Relaxed structures from a DFT study of Ta at the coincidence interface of Cu(111) with Si-terminated 3C-SiC(111)

They can include metastable forms and reference structures, such as a clean host or a free molecule. Learned potentials proposed many of the starting structures, and made any amorphous part.

A periodic cell (C36Cu90Si36Ta), relaxed in r2SCAN with the first 31 atoms held:
163
Lattice="8.8487 2.1895 0 -6.3205 6.5684 0 0 0 24.6907" pbc="T T T"
Si -6.311 6.565 21.035
Si -2.102 2.193 21.056
Si 0.854 2.906 21.062
Si 3.801 3.646 21.059
Si -4.214 4.379 21.062
Si -1.255 5.106 21.078
Si 1.691 5.828 21.056
Si -3.354 7.295 21.056
Si -0.404 8.031 21.062
C 4.23 1.941 21.624
C 2.111 4.128 21.624
C 5.064 4.869 21.624
C 1.278 1.195 21.674
C 7.186 2.686 21.674
C -0.829 3.401 21.689
C -2.945 5.589 21.689
C 0.008 6.327 21.689
C 2.941 7.057 21.674
Cu 1.317 2.078 23.549
Cu -1.25 2.238 23.498
Cu 6.401 2.279 23.549
Cu -0.014 4.308 23.487
Cu -2.566 4.429 23.487
Cu -3.741 6.535 23.498
Cu 1.226 6.544 23.498
Cu -6.311 6.565 23.499
Cu -1.185 6.579 23.487
Cu 3.686 6.581 23.549
Cu 3.895 2.175 23.578
Cu 2.481 4.3 23.578
Cu 5.029 4.463 23.578
Cu 0.028 1.43 0.903
Cu 2.59 1.438 0.907
Cu 5.135 1.437 0.899
Cu -1.243 3.63 0.876
Cu 1.291 3.599 0.902
Cu 3.835 3.627 0.919
Cu 6.357 3.64 0.906
Cu -5.007 5.833 0.898
Cu -2.471 5.835 0.873
Cu 0.053 5.793 0.878
Cu 2.563 5.796 0.909
Cu 5.088 5.844 0.908
Cu 1.323 7.993 0.897
Cu -1.184 5.066 2.947
Cu 1.349 0.688 2.965
Cu -2.45 2.88 2.961
Cu 0.072 2.874 2.958
Cu 2.608 2.873 2.973
Cu 5.143 2.877 2.97
Cu 7.666 2.874 2.966
Cu -3.707 5.078 2.959
Cu 1.344 5.058 2.964
Cu 3.873 5.071 2.976
Cu 0.095 7.25 2.957
Cu -2.433 7.257 2.955
Cu 2.615 7.256 2.961
Cu -1.144 2.13 5.023
Cu 1.381 2.121 5.024
Cu 3.917 2.127 5.018
Cu 6.442 2.126 5.024
Cu -2.409 4.315 5.019
Cu 0.115 4.314 5.022
Cu 2.646 4.308 5.026
Cu 5.173 4.32 5.026
Cu -6.2 6.505 5.022
Cu -3.661 6.512 5.018
Cu -1.134 6.506 5.019
Cu 1.391 6.498 5.021
Cu 3.915 6.512 5.024
Cu 0.158 1.374 7.082
Cu 2.699 1.38 7.085
Cu 5.217 1.382 7.091
Cu -1.111 3.566 7.088
Cu 1.421 3.552 7.088
Cu 3.949 3.558 7.095
Cu 6.471 3.573 7.078
Cu 2.69 5.742 7.081
Cu -4.888 5.765 7.07
Cu -2.357 5.759 7.076
Cu 0.164 5.752 7.09
Cu 5.207 5.757 7.092
Cu 1.42 7.94 7.071
Cu 1.466 0.643 9.132
Cu 0.176 2.806 9.148
Cu 7.769 2.818 9.112
Cu -3.588 5.02 9.125
Cu 1.46 4.979 9.139
Cu 0.201 7.184 9.148
Cu 2.734 7.193 9.101
Cu -2.349 2.83 9.153
Cu 2.733 2.81 9.193
Cu 5.259 2.824 9.18
Cu -1.06 4.993 9.153
Cu 3.987 4.994 9.165
Cu -2.315 7.191 9.167
Cu -6.111 6.462 11.133
Cu 6.609 2.019 11.222
Cu -1.097 2.063 11.218
Cu -3.616 6.444 11.207
Cu 1.536 6.412 11.161
Cu 4.051 6.473 11.173
Cu 1.413 2.106 11.253
Cu 0.238 4.219 11.268
Cu -2.289 4.3 11.257
Cu 2.765 4.3 11.294
Cu 5.339 4.315 11.314
Cu -0.998 6.347 11.261
Ta 4.06 2.034 11.464
Si -1.284 5.119 13.438
Si 8.81 2.201 13.45
Si 0.825 2.943 13.456
Si 3.757 3.739 13.489
Si -4.221 4.407 13.456
Si 6.723 4.393 13.451
Si 1.672 5.853 13.45
Si -3.452 7.273 13.467
Si -0.419 8.024 13.451
C 4.172 1.969 13.996
C 1.218 1.23 14.125
C 7.134 2.69 14.121
C -0.863 3.421 14.119
C 2.072 4.165 14.145
C 5.048 4.9 14.133
C -2.962 5.606 14.132
C -0.019 6.332 14.113
C 2.933 7.071 14.115
Si 1.238 1.225 16.009
Si 4.192 1.96 15.975
Si 7.149 2.683 16.006
Si -0.857 3.417 16.015
Si 2.088 4.156 16.024
Si 5.045 4.885 16.021
Si -2.964 5.603 16.015
Si -0.01 6.333 16.006
Si 2.938 7.066 16.006
C -0.44 1.712 16.638
C 2.516 2.44 16.616
C 5.458 3.167 16.614
C -2.538 3.906 16.65
C 0.404 4.634 16.648
C 3.36 5.366 16.643
C -4.648 6.093 16.635
C -1.698 6.832 16.616
C 1.253 7.55 16.631
Si -0.427 1.707 18.526
Si 2.529 2.434 18.525
Si 5.47 3.165 18.525
Si -2.533 3.9 18.541
Si 0.415 4.625 18.54
Si 3.366 5.358 18.535
Si -4.639 6.086 18.524
Si -1.687 6.823 18.529
Si 1.261 7.545 18.523
C -0.003 0.003 19.145
C -2.108 2.193 19.15
C 3.789 3.652 19.143
C -3.373 7.297 19.149
C 5.904 1.465 19.151
C 0.84 2.915 19.151
C -4.221 4.389 19.158
C -1.268 5.118 19.168
C 1.679 5.846 19.155

A periodic cell (C36Cu90Si36Ta), relaxed in r2SCAN with the first 31 atoms held:
163
Lattice="8.8487 2.1895 0 -6.3205 6.5684 0 0 0 24.6907" pbc="T T T"
Si -6.311 6.565 21.035
Si -2.102 2.193 21.056
Si 0.854 2.906 21.062
Si 3.801 3.646 21.059
Si -4.214 4.379 21.062
Si -1.255 5.106 21.078
Si 1.691 5.828 21.056
Si -3.354 7.295 21.056
Si -0.404 8.031 21.062
C 4.23 1.941 21.624
C 2.111 4.128 21.624
C 5.064 4.869 21.624
C 1.278 1.195 21.674
C 7.186 2.686 21.674
C -0.829 3.401 21.689
C -2.945 5.589 21.689
C 0.008 6.327 21.689
C 2.941 7.057 21.674
Cu 1.317 2.078 23.549
Cu -1.25 2.238 23.498
Cu 6.401 2.279 23.549
Cu -0.014 4.308 23.487
Cu -2.566 4.429 23.487
Cu -3.741 6.535 23.498
Cu 1.226 6.544 23.498
Cu -6.311 6.565 23.499
Cu -1.185 6.579 23.487
Cu 3.686 6.581 23.549
Cu 3.895 2.175 23.578
Cu 2.481 4.3 23.578
Cu 5.029 4.463 23.578
Cu -0.003 1.373 0.9
Cu 2.562 1.38 0.907
Cu 5.103 1.383 0.899
Cu 1.263 3.54 0.899
Cu -1.272 3.575 0.879
Cu 3.807 3.569 0.915
Cu 6.323 3.585 0.915
Cu 0.025 5.737 0.87
Cu 2.539 5.742 0.912
Cu -5.037 5.776 0.903
Cu -2.499 5.777 0.881
Cu 5.059 5.789 0.909
Cu 1.293 7.937 0.896
Cu 1.293 0.579 2.966
Cu -2.507 2.776 2.967
Cu 0.014 2.76 2.959
Cu 2.551 2.764 2.971
Cu 5.083 2.767 2.977
Cu 7.609 2.763 2.966
Cu 1.284 4.947 2.957
Cu -3.766 4.97 2.967
Cu -1.238 4.957 2.95
Cu 3.818 4.958 2.97
Cu -2.491 7.147 2.962
Cu 0.033 7.139 2.95
Cu 2.555 7.146 2.966
Cu -1.235 1.962 5.029
Cu 1.298 1.96 5.022
Cu 3.827 1.963 5.03
Cu 6.352 1.962 5.022
Cu 0.03 4.143 5.019
Cu -2.494 4.162 5.03
Cu 2.558 4.15 5.019
Cu 5.09 4.158 5.03
Cu -3.746 6.349 5.03
Cu -1.22 6.34 5.026
Cu 1.297 6.336 5.014
Cu 3.826 6.34 5.018
Cu 2.566 8.534 5.021
Cu 0.046 1.16 7.085
Cu 2.576 1.166 7.104
Cu -1.224 3.344 7.098
Cu 1.305 3.332 7.089
Cu 3.826 3.352 7.091
Cu 6.356 3.354 7.088
Cu -5.003 5.54 7.061
Cu 0.047 5.522 7.08
Cu 2.566 5.529 7.075
Cu 5.094 5.548 7.089
Cu -2.472 5.551 7.109
Cu -1.221 7.733 7.093
Cu 1.31 7.729 7.06
Cu 1.324 0.337 9.14
Cu 5.095 2.567 9.146
Cu 7.619 2.553 9.12
Cu -3.722 4.747 9.143
Cu 1.322 4.702 9.143
Cu 0.066 6.91 9.112
Cu 2.585 6.921 9.092
Cu 0.05 2.528 9.188
Cu 2.576 2.536 9.214
Cu -1.202 4.724 9.166
Cu 3.833 4.748 9.15
Cu 6.345 4.75 9.155
Cu -2.462 6.944 9.195
Cu 1.366 6.094 11.147
Cu 2.496 8.271 11.141
Cu 6.339 1.723 11.151
Cu -1.316 1.764 11.217
Cu -1.153 6.099 11.224
Cu 3.892 6.187 11.197
Cu -2.437 3.924 11.293
Cu 0.073 3.938 11.275
Cu 2.635 3.971 11.315
Cu 5.074 3.961 11.268
Cu -3.665 6.046 11.275
Cu 3.905 1.748 11.352
Ta 1.292 1.621 11.454
Si -0.022 0.075 13.431
Si -2.101 2.267 13.443
Si -4.197 4.445 13.437
Si -1.263 5.182 13.447
Si 2.983 0.796 13.47
Si 5.9 1.518 13.45
Si 0.815 3.115 13.51
Si 3.795 3.709 13.472
Si 1.709 5.933 13.454
C 1.262 1.336 13.995
C 4.228 2.011 14.136
C 7.161 2.746 14.106
C 5.062 4.931 14.118
C -2.947 5.665 14.119
C 0.011 6.391 14.117
C 2.972 7.146 14.105
C -0.871 3.498 14.156
C 2.127 4.245 14.152
Si 1.268 1.289 15.971
Si 4.228 1.995 16.022
Si 7.165 2.726 15.997
Si -0.849 3.473 16.029
Si 2.12 4.207 16.031
Si 5.063 4.917 16.016
Si -2.942 5.651 16.012
Si 0.009 6.375 16.01
Si 2.959 7.115 15.997
C -0.413 1.754 16.609
C 2.533 2.484 16.619
C 5.488 3.212 16.64
C 3.383 5.416 16.645
C -4.631 6.153 16.606
C -1.675 6.858 16.644
C 1.274 7.592 16.627
C -2.531 3.949 16.651
C 0.427 4.674 16.651
Si -0.411 1.731 18.516
Si 2.534 2.458 18.527
Si 5.487 3.192 18.533
Si -2.526 3.926 18.543
Si 0.428 4.65 18.543
Si 3.378 5.386 18.536
Si -4.628 6.119 18.515
Si -1.673 6.839 18.539
Si 1.271 7.569 18.521
C 0.008 0.026 19.139
C 2.957 0.75 19.149
C -2.091 2.217 19.149
C 3.798 3.674 19.142
C 5.915 1.485 19.155
C 0.848 2.937 19.152
C -4.212 4.417 19.155
C -1.256 5.133 19.174
C 1.689 5.869 19.155

A periodic cell (C36Cu90Si36Ta), relaxed in r2SCAN with the first 31 atoms held:
163
Lattice="8.8487 2.1895 0 -6.3205 6.5684 0 0 0 24.6907" pbc="T T T"
Si -6.311 6.565 21.035
Si -2.102 2.193 21.056
Si 0.854 2.906 21.062
Si 3.801 3.646 21.059
Si -4.214 4.379 21.062
Si -1.255 5.106 21.078
Si 1.691 5.828 21.056
Si -3.354 7.295 21.056
Si -0.404 8.031 21.062
C 4.23 1.941 21.624
C 2.111 4.128 21.624
C 5.064 4.869 21.624
C 1.278 1.195 21.674
C 7.186 2.686 21.674
C -0.829 3.401 21.689
C -2.945 5.589 21.689
C 0.008 6.327 21.689
C 2.941 7.057 21.674
Cu 1.317 2.078 23.549
Cu -1.25 2.238 23.498
Cu 6.401 2.279 23.549
Cu -0.014 4.308 23.487
Cu -2.566 4.429 23.487
Cu -3.741 6.535 23.498
Cu 1.226 6.544 23.498
Cu -6.311 6.565 23.499
Cu -1.185 6.579 23.487
Cu 3.686 6.581 23.549
Cu 3.895 2.175 23.578
Cu 2.481 4.3 23.578
Cu 5.029 4.463 23.578
Cu -0.084 1.379 0.893
Cu 2.482 1.381 0.913
Cu 5.023 1.381 0.902
Cu 1.187 3.547 0.897
Cu -1.351 3.578 0.876
Cu 3.728 3.578 0.919
Cu 6.242 3.591 0.912
Cu -0.052 5.741 0.87
Cu 2.459 5.749 0.903
Cu -5.116 5.781 0.907
Cu -2.576 5.781 0.881
Cu 4.975 5.794 0.91
Cu 1.21 7.942 0.902
Cu -1.392 4.963 2.947
Cu 1.131 0.592 2.968
Cu -2.663 2.784 2.967
Cu -0.136 2.77 2.953
Cu 2.399 2.773 2.975
Cu 4.93 2.776 2.969
Cu 7.454 2.774 2.963
Cu -3.918 4.981 2.97
Cu 1.133 4.956 2.956
Cu 3.66 4.973 2.977
Cu -0.123 7.144 2.952
Cu -2.648 7.156 2.967
Cu 2.401 7.153 2.96
Cu -1.461 1.979 5.019
Cu 1.073 1.979 5.031
Cu 3.606 1.98 5.032
Cu 6.127 1.972 5.013
Cu -2.722 4.171 5.03
Cu -0.193 4.156 5.016
Cu 2.332 4.168 5.027
Cu 4.853 4.173 5.025
Cu -1.454 6.348 5.02
Cu 1.068 6.348 5.014
Cu -3.985 6.37 5.031
Cu 3.597 6.365 5.027
Cu 2.334 8.54 5.019
Cu -0.258 1.176 7.064
Cu 2.281 1.194 7.11
Cu -1.522 3.363 7.091
Cu 1.007 3.364 7.104
Cu 3.527 3.377 7.099
Cu 6.056 3.371 7.059
Cu -0.259 5.532 7.081
Cu -5.316 5.571 7.085
Cu -2.787 5.562 7.095
Cu 2.259 5.557 7.088
Cu 4.787 5.569 7.09
Cu -1.514 7.737 7.08
Cu 1.002 7.734 7.064
Cu 0.964 0.402 9.135
Cu 4.739 2.562 9.121
Cu 7.254 2.555 9.087
Cu 5.97 4.762 9.128
Cu -0.309 6.906 9.122
Cu 2.205 6.961 9.133
Cu -0.327 2.541 9.157
Cu 2.213 2.59 9.207
Cu -1.604 4.739 9.175
Cu 0.928 4.726 9.207
Cu -4.132 4.789 9.152
Cu 3.453 4.786 9.158
Cu -2.829 6.956 9.167
Cu 5.949 1.711 11.132
Cu 4.613 3.923 11.187
Cu 7.093 3.898 11.152
Cu -3.051 3.964 11.231
Cu -1.643 6.156 11.24
Cu 0.937 6.173 11.236
Cu 2.18 8.418 11.151
Cu 0.928 1.723 11.302
Cu 3.432 1.756 11.271
Cu -4.14 6.165 11.275
Cu 3.382 6.206 11.268
Ta -0.48 3.864 11.448
Cu 2.181 3.976 11.396
Si 0.064 0.051 13.44
Si -2.04 2.268 13.425
Si -4.152 4.437 13.431
Si 3.001 0.779 13.453
Si 5.97 1.536 13.453
Si 0.972 2.964 13.503
Si 3.867 3.696 13.455
Si -1.227 5.281 13.502
Si 1.734 5.878 13.47
C -0.757 3.513 14.008
C 1.323 1.259 14.13
C 4.274 1.995 14.118
C 7.235 2.757 14.101
C 5.13 4.927 14.1
C -2.916 5.661 14.145
C 3.007 7.102 14.107
C 2.198 4.192 14.152
C 0.072 6.42 14.16
Si 1.314 1.258 16.017
Si 4.262 1.986 16.013
Si 7.214 2.729 15.995
Si -0.782 3.471 15.981
Si 2.172 4.177 16.033
Si 5.11 4.907 15.999
Si -2.91 5.647 16.023
Si 0.056 6.388 16.031
Si 2.998 7.095 16.006
C -0.376 1.763 16.609
C 2.576 2.467 16.645
C 5.527 3.204 16.63
C -2.472 3.936 16.616
C 0.473 4.668 16.63
C 3.427 5.396 16.64
C -4.596 6.123 16.641
C 1.319 7.597 16.639
C -1.639 6.852 16.65
Si -0.392 1.735 18.517
Si 2.562 2.452 18.537
Si 5.51 3.187 18.528
Si -2.493 3.917 18.53
Si 0.452 4.642 18.536
Si 3.405 5.376 18.534
Si -4.606 6.104 18.529
Si -1.652 6.836 18.542
Si 1.297 7.571 18.527
C 0.028 0.028 19.143
C -2.073 2.212 19.148
C 3.822 3.668 19.146
C 1.711 5.864 19.149
C 2.977 0.743 19.156
C 5.935 1.483 19.156
C 0.87 2.934 19.153
C -4.184 4.404 19.152
C -1.234 5.128 19.168

A periodic cell (C36Cu90Si36Ta), relaxed in r2SCAN with the first 31 atoms held:
163
Lattice="8.8487 2.1895 0 -6.3205 6.5684 0 0 0 24.6907" pbc="T T T"
Si -6.311 6.565 21.035
Si -2.102 2.193 21.056
Si 0.854 2.906 21.062
Si 3.801 3.646 21.059
Si -4.214 4.379 21.062
Si -1.255 5.106 21.078
Si 1.691 5.828 21.056
Si -3.354 7.295 21.056
Si -0.404 8.031 21.062
C 4.23 1.941 21.624
C 2.111 4.128 21.624
C 5.064 4.869 21.624
C 1.278 1.195 21.674
C 7.186 2.686 21.674
C -0.829 3.401 21.689
C -2.945 5.589 21.689
C 0.008 6.327 21.689
C 2.941 7.057 21.674
Cu 1.317 2.078 23.549
Cu -1.25 2.238 23.498
Cu 6.401 2.279 23.549
Cu -0.014 4.308 23.487
Cu -2.566 4.429 23.487
Cu -3.741 6.535 23.498
Cu 1.226 6.544 23.498
Cu -6.311 6.565 23.499
Cu -1.185 6.579 23.487
Cu 3.686 6.581 23.549
Cu 3.895 2.175 23.578
Cu 2.481 4.3 23.578
Cu 5.029 4.463 23.578
Cu -0.005 1.435 0.897
Cu 2.559 1.442 0.905
Cu 5.101 1.441 0.899
Cu -1.273 3.635 0.87
Cu 1.258 3.602 0.898
Cu 3.805 3.632 0.915
Cu 6.321 3.646 0.907
Cu -5.041 5.838 0.898
Cu -2.502 5.84 0.87
Cu 0.022 5.798 0.873
Cu 2.532 5.802 0.904
Cu 5.052 5.847 0.897
Cu 1.289 7.997 0.895
Cu -2.511 2.895 2.948
Cu -3.771 5.083 2.945
Cu -1.248 5.079 2.936
Cu 1.284 0.698 2.959
Cu 0.01 2.882 2.952
Cu 2.546 2.883 2.963
Cu 5.08 2.885 2.967
Cu 7.602 2.884 2.957
Cu 1.279 5.067 2.953
Cu 3.81 5.08 2.967
Cu -2.499 7.266 2.953
Cu 0.029 7.257 2.952
Cu 2.549 7.265 2.957
Cu -1.241 2.144 5.013
Cu 1.288 2.139 5.01
Cu 3.821 2.139 5.013
Cu 6.348 2.141 5.016
Cu -2.504 4.334 5.011
Cu 0.014 4.329 5.007
Cu 2.551 4.323 5.011
Cu 5.086 4.337 5.005
Cu -3.761 6.512 5.002
Cu -1.237 6.52 5.017
Cu 1.287 6.509 5.014
Cu 3.814 6.518 5.013
Cu 2.554 8.706 5.009
Cu 0.03 1.389 7.058
Cu 2.565 1.38 7.067
Cu 5.092 1.402 7.083
Cu -1.247 3.586 7.08
Cu 1.284 3.574 7.078
Cu 3.836 3.587 7.076
Cu 6.355 3.595 7.064
Cu -5.028 5.763 7.054
Cu -2.493 5.769 7.081
Cu 0.021 5.769 7.076
Cu 2.551 5.753 7.07
Cu 5.081 5.782 7.074
Cu 1.296 7.953 7.053
Cu 1.282 0.608 9.113
Cu -0.035 2.797 9.142
Cu 7.612 2.824 9.097
Cu -2.543 2.86 9.144
Cu -3.746 5.066 9.137
Cu 0.053 7.207 9.129
Cu 2.556 7.203 9.103
Cu 5.147 2.859 9.163
Cu -1.227 4.997 9.171
Cu 1.256 5.03 9.15
Cu 3.82 5.087 9.161
Cu -2.412 7.191 9.159
Ta 2.578 2.824 9.273
Cu 2.525 8.667 11.126
Cu 6.331 2.011 11.19
Cu -1.359 2.058 11.184
Cu 1.354 6.443 11.179
Cu 3.874 6.533 11.212
Cu -3.759 6.564 11.19
Cu 1.16 2.063 11.316
Cu 0.005 4.241 11.267
Cu -2.517 4.305 11.281
Cu 5.039 4.264 11.3
Cu -1.193 6.419 11.266
Cu 2.537 4.325 11.431
Cu 3.862 2.064 11.481
Si 0.004 0.023 13.442
Si -2.102 2.192 13.443
Si -4.188 4.396 13.449
Si -1.251 5.119 13.432
Si 1.713 5.872 13.448
Si -0.417 8.016 13.442
Si 2.937 0.728 13.474
Si 0.828 2.962 13.493
Si 3.811 3.673 13.506
C 1.265 1.244 14.115
C 4.214 1.952 14.102
C 7.163 2.679 14.105
C -0.854 3.421 14.129
C 2.117 4.158 14.118
C 5.073 4.883 14.126
C -2.932 5.607 14.122
C 0.015 6.327 14.115
C 2.974 7.082 14.113
Si 1.269 1.232 16.011
Si 4.218 1.953 16.017
Si 7.169 2.679 15.997
Si -0.842 3.416 16.017
Si 2.117 4.15 16.023
Si 5.067 4.875 16.021
Si -2.939 5.605 16.014
Si 0.011 6.331 16.005
Si 2.964 7.07 16.002
C -0.418 1.709 16.63
C 2.535 2.443 16.637
C 5.486 3.168 16.633
C -2.522 3.904 16.648
C 0.428 4.629 16.641
C 3.38 5.366 16.637
C -4.625 6.096 16.632
C -1.673 6.82 16.638
C 1.275 7.548 16.628
Si -0.415 1.706 18.523
Si 2.538 2.436 18.535
Si 5.487 3.166 18.532
Si -2.523 3.899 18.542
Si 0.429 4.623 18.538
Si 3.378 5.357 18.534
Si -4.626 6.087 18.524
Si -1.673 6.817 18.538
Si 1.273 7.544 18.521
C 0.008 0.002 19.143
C 3.801 3.653 19.146
C 5.916 1.464 19.155
C -2.094 2.194 19.152
C 0.848 2.915 19.154
C -4.211 4.389 19.157
C -1.255 5.112 19.17
C 1.689 5.845 19.153
C -3.362 7.296 19.153

A periodic cell (C36Cu90Si36Ta), relaxed in r2SCAN with the first 31 atoms held:
163
Lattice="8.8487 2.1895 0 -6.3205 6.5684 0 0 0 24.6907" pbc="T T T"
Si -6.311 6.565 21.035
Si -2.102 2.193 21.056
Si 0.854 2.906 21.062
Si 3.801 3.646 21.059
Si -4.214 4.379 21.062
Si -1.255 5.106 21.078
Si 1.691 5.828 21.056
Si -3.354 7.295 21.056
Si -0.404 8.031 21.062
C 4.23 1.941 21.624
C 2.111 4.128 21.624
C 5.064 4.869 21.624
C 1.278 1.195 21.674
C 7.186 2.686 21.674
C -0.829 3.401 21.689
C -2.945 5.589 21.689
C 0.008 6.327 21.689
C 2.941 7.057 21.674
Cu 1.317 2.078 23.549
Cu -1.25 2.238 23.498
Cu 6.401 2.279 23.549
Cu -0.014 4.308 23.487
Cu -2.566 4.429 23.487
Cu -3.741 6.535 23.498
Cu 1.226 6.544 23.498
Cu -6.311 6.565 23.499
Cu -1.185 6.579 23.487
Cu 3.686 6.581 23.549
Cu 3.895 2.175 23.578
Cu 2.481 4.3 23.578
Cu 5.029 4.463 23.578
Cu -0.012 1.455 0.89
Cu 2.558 1.461 0.907
Cu 5.1 1.456 0.898
Cu -1.28 3.65 0.871
Cu 1.255 3.619 0.899
Cu 3.802 3.647 0.92
Cu 6.317 3.663 0.907
Cu 0.019 5.814 0.871
Cu 2.53 5.818 0.907
Cu -5.039 5.857 0.889
Cu -2.503 5.857 0.871
Cu 5.05 5.867 0.899
Cu 1.287 8.009 0.889
Cu 1.27 0.74 2.945
Cu 7.594 2.907 2.945
Cu -3.775 5.123 2.948
Cu -1.25 5.108 2.934
Cu 0.026 7.288 2.949
Cu 2.556 7.301 2.945
Cu -2.525 2.924 2.953
Cu 0 2.915 2.95
Cu 2.542 2.916 2.972
Cu 5.074 2.919 2.972
Cu 1.279 5.098 2.953
Cu 3.804 5.111 2.972
Cu -2.504 7.303 2.952
Cu -1.261 2.171 4.987
Cu 1.272 2.193 5.018
Cu 3.812 2.192 5.029
Cu 6.339 2.178 5.017
Cu -2.514 4.38 5
Cu 0.017 4.374 5.001
Cu 2.548 4.372 5.029
Cu 5.068 4.377 5.029
Cu -6.303 6.568 5.003
Cu -3.783 6.588 4.987
Cu -1.241 6.569 5
Cu 1.305 6.564 4.988
Cu 3.819 6.572 5.016
Cu -1.253 3.617 7.037
Cu 0.051 5.843 7.037
Cu -2.529 5.858 7.035
Cu 0.006 1.45 7.052
Cu 2.543 1.478 7.076
Cu 5.083 1.453 7.092
Cu 1.277 3.643 7.093
Cu 3.812 3.645 7.115
Cu 6.324 3.632 7.076
Cu 2.569 5.829 7.075
Cu 5.077 5.843 7.092
Cu -5.036 5.85 7.051
Cu 1.297 8.019 7.052
Cu 1.289 0.723 9.107
Cu 0.043 2.87 9.146
Cu 7.606 2.924 9.108
Cu -3.823 5.112 9.145
Cu 0.05 7.339 9.146
Cu 2.543 7.293 9.107
Cu -2.545 2.87 9.153
Cu 2.55 2.933 9.193
Cu 5.062 2.909 9.193
Ta -1.244 5.107 9.16
Cu 1.344 5.097 9.153
Cu 3.827 5.098 9.193
Cu -2.529 7.352 9.152
Cu -6.302 6.566 11.127
Cu 6.346 2.148 11.231
Cu -1.31 2.168 11.188
Cu 1.246 2.201 11.23
Cu 1.334 6.519 11.186
Cu -3.757 6.634 11.185
Cu 3.845 6.592 11.227
Cu 0.033 4.33 11.305
Cu -2.554 4.393 11.304
Cu -1.208 6.601 11.303
Cu 3.8 2.199 11.374
Cu 2.564 4.383 11.372
Cu 5.074 4.362 11.375
Si 2.942 0.739 13.449
Si 6.749 4.355 13.449
Si 1.714 5.843 13.449
Si 0.847 2.94 13.455
Si 3.802 3.646 13.498
Si -4.182 4.368 13.455
Si -1.255 5.105 13.467
Si -6.312 6.565 13.454
Si -0.43 8.009 13.455
C 1.262 1.227 14.112
C 4.213 1.94 14.131
C 7.166 2.657 14.113
C -0.845 3.402 14.113
C 2.118 4.142 14.132
C 5.073 4.856 14.131
C -2.935 5.603 14.112
C 0.016 6.312 14.112
C 2.975 7.055 14.112
Si 1.269 1.22 16.003
Si 4.217 1.944 16.022
Si 7.169 2.666 16.003
Si -0.838 3.402 16.012
Si 2.12 4.137 16.023
Si 5.068 4.857 16.023
Si -2.938 5.597 16.012
Si 0.012 6.318 16.012
Si 2.966 7.052 16.003
C -0.418 1.698 16.63
C 2.533 2.431 16.643
C 5.488 3.155 16.643
C -2.521 3.893 16.641
C 0.428 4.616 16.641
C 3.383 5.353 16.643
C -4.625 6.085 16.629
C -1.673 6.808 16.641
C 1.277 7.535 16.63
Si -0.414 1.7 18.522
Si 2.536 2.428 18.535
Si 5.488 3.159 18.535
Si -2.521 3.893 18.539
Si 0.428 4.615 18.539
Si 3.379 5.35 18.535
Si -4.625 6.08 18.522
Si -1.673 6.809 18.538
Si 1.274 7.536 18.522
C 3.801 3.646 19.149
C -6.311 6.565 19.143
C -2.093 2.189 19.154
C 0.848 2.908 19.157
C -4.209 4.383 19.157
C -1.255 5.106 19.171
C 1.69 5.838 19.154
C -3.362 7.29 19.154
C -0.404 8.025 19.157
